Relaxed structures: R-3m NaRhO2(10-14) on Fm-3m MgO(100)

1 cell of NaRhO2(10-14) on 2 of MgO(100), with [1-210] along [011]; the film is strained by −4.5% and −4.9% in the plane and +3.1% along its normal. The learned potential PET-MAD placed the film on the substrate, for up to three pairs of terminations. DFT then relaxed up to 6 Å on each side of the interface, with the rest of the substrate held and the rest of the film rigid, and the same atoms of each slab alone.

The interface (18 Mg, 9 Na, 36 O and 9 Rh atoms), relaxed in r2SCAN+rVV10:
72
Lattice="2.9591 0 0 0 5.9181 0 0 0 50.4" pbc="T T F"
O 1.477 1.479 6.642
O 1.477 4.438 6.642
Mg 2.956 0 6.658
Mg 2.956 2.959 6.658
Mg 1.477 1.479 8.746
Mg 1.477 4.438 8.746
O 2.956 -0.001 8.764
O 2.956 2.958 8.764
Mg 2.957 0 10.84
Mg 2.957 2.959 10.84
O 1.478 1.479 10.858
O 1.478 4.438 10.858
O 0 0 12.94
Mg 1.48 1.48 12.94
O 0 2.959 12.94
Mg 1.48 4.439 12.94
Mg 0 0 15.033
O 1.48 1.48 15.033
Mg 0 2.959 15.033
O 1.48 4.439 15.033
O 0 0 17.125
Mg 1.48 1.48 17.125
O 0 2.959 17.125
Mg 1.48 4.439 17.125
Mg 0 0.001 19.222
O 1.48 1.479 19.218
Mg 0 2.958 19.222
O 1.48 4.439 19.225
O 0.001 0.013 21.325
Mg 1.48 1.482 21.313
O 0.001 2.945 21.32
Mg 1.48 4.436 21.322
O 1.48 1.496 23.45
Mg 0.001 3.003 23.444
O 1.48 4.427 23.374
Mg 0.001 5.878 23.438
O 0.001 0.146 25.476
Rh 1.481 1.49 25.562
O 0.002 2.882 25.692
Na 1.481 4.493 25.692
O 1.482 1.628 27.617
Na 0.002 0.034 27.832
Rh 0.002 2.987 27.808
O 1.482 4.348 28.035
O 0.003 3.085 29.87
Na 1.483 1.492 30.079
Rh 1.482 4.449 30.088
O 0.003 5.812 30.289
O 1.483 4.567 32.16
Rh 0.003 0.019 32.352
Na 0.003 2.978 32.352
O 1.483 1.391 32.541
O 0.004 0.139 34.423
Rh 1.483 1.509 34.615
Na 1.483 4.469 34.615
O 0.004 2.882 34.804
O 1.483 1.629 36.686
Na 0.003 0.041 36.878
Rh 0.003 2.999 36.878
O 1.483 4.372 37.067
O 0.004 3.12 38.949
Na 1.483 1.532 39.107
Rh 1.482 4.493 39.126
O 0.004 5.866 39.286
O 1.483 4.641 41.184
Rh 0.002 0.074 41.375
Na 0.003 3.059 41.418
O 1.483 1.435 41.605
O 2.958 0.188 43.441
Rh 1.478 1.591 43.604
O 2.958 2.899 43.789
Na 1.48 4.519 43.835

The strained slab of R-3m NaRhO2(10-14) alone (9 Na, 18 O and 9 Rh atoms), relaxed in r2SCAN+rVV10:
36
Lattice="2.9591 0 0 0 5.9181 0 0 0 32" pbc="T T F"
O 0.007 0.151 6.743
Na 1.487 4.429 6.657
Rh 1.487 1.445 6.957
O 0.007 2.858 7.164
O 1.487 1.606 8.953
Na 0.007 5.88 9.132
Rh 0.007 2.954 9.206
O 1.487 4.297 9.424
O 0.007 3.078 11.293
Na 1.487 1.485 11.486
Rh 1.487 4.442 11.48
O 0.007 5.81 11.665
O 1.487 4.572 13.545
Rh 0.008 0.024 13.737
Na 0.007 2.984 13.736
O 1.487 1.397 13.926
O 0.008 0.144 15.808
Rh 1.487 1.514 16
Na 1.487 4.474 16
O 0.008 2.887 16.189
O 1.487 1.635 18.071
Na 0.007 0.046 18.263
Rh 0.008 3.005 18.263
O 1.487 4.378 18.452
O 0.008 3.125 20.334
Na 1.487 1.537 20.492
Rh 1.487 4.498 20.511
O 0.008 5.871 20.671
O 1.487 4.646 22.569
Rh 0.006 0.079 22.76
Na 0.007 3.065 22.803
O 1.487 1.44 22.99
O 0.003 0.194 24.826
Rh 1.482 1.597 24.989
O 0.003 2.904 25.174
Na 1.484 4.525 25.22
